Relaxed surfaces of Ta2VSe2S4 (Cm)

Miller indices refer to the conventional cell with roughly a = 5.8 Å, b = 10.1 Å, c = 8.1 Å, beta = 103.1°. A slab's termination, or an adsorbate's site, needn't be the most stable one. Unless it was free, the lattice is the bulk crystal's, which may come from another functional.

A (001) slab (32 S, 16 Se, 16 Ta and 8 V atoms), relaxed in r2SCAN+rVV10 with the first 24 atoms held:
72
Lattice="10.0168 0 0 0.0181 11.5602 0 0 0 24.4086" pbc="T T F"
S 9.187 0.471 10.517
S 4.177 3.361 10.511
S 9.196 6.251 10.517
S 4.186 9.141 10.511
Se 2.467 0.47 10.682
Se 5.827 0.504 10.676
Se 0.824 3.398 10.681
Se 7.484 3.361 10.676
Se 2.476 6.25 10.682
Se 5.836 6.284 10.676
Se 7.493 9.141 10.676
Se 0.833 9.178 10.681
S 7.524 1.423 13.726
S 2.518 4.314 13.734
S 7.533 7.203 13.726
S 2.527 10.094 13.734
S 0.796 1.422 13.776
S 4.159 1.467 13.785
S 5.812 4.315 13.784
S 9.173 4.358 13.78
S 0.805 7.203 13.776
S 4.168 7.247 13.785
S 5.821 10.095 13.784
S 9.183 10.138 13.78
S 9.19 0.469 7.448
S 9.199 6.25 7.448
S 2.465 0.467 7.501
S 5.828 0.512 7.511
S 0.826 3.402 7.505
S 4.184 3.36 7.456
S 7.481 3.359 7.509
S 2.474 6.247 7.501
S 5.837 6.292 7.511
S 4.193 9.141 7.456
S 7.49 9.139 7.509
S 0.835 9.182 7.505
Ta 2.507 2.414 8.98
V 5.811 2.428 8.999
Ta 9.178 2.384 8.98
V 0.808 5.303 8.999
Ta 4.162 5.278 8.982
Ta 7.531 5.31 8.98
Ta 2.516 8.194 8.98
V 5.82 8.208 8.999
Ta 9.188 8.165 8.98
V 0.817 11.084 8.999
Ta 4.171 11.058 8.982
Ta 7.54 11.09 8.98
Ta 2.485 0.454 15.255
Ta 5.853 0.484 15.253
V 9.149 0.477 15.275
Ta 7.511 3.341 15.253
Ta 0.838 3.368 15.253
V 4.144 3.383 15.274
Ta 2.494 6.234 15.255
Ta 5.862 6.264 15.253
V 9.158 6.257 15.275
Ta 0.847 9.149 15.253
Ta 7.52 9.121 15.253
V 4.153 9.163 15.274
S 7.519 1.426 16.789
S 2.509 4.316 16.784
S 7.528 7.206 16.789
S 2.518 10.096 16.784
Se 0.799 1.424 16.96
Se 4.16 1.459 16.953
Se 5.816 4.316 16.954
Se 9.173 4.353 16.959
Se 0.808 7.204 16.96
Se 4.169 7.24 16.953
Se 5.825 10.096 16.954
Se 9.182 10.133 16.959
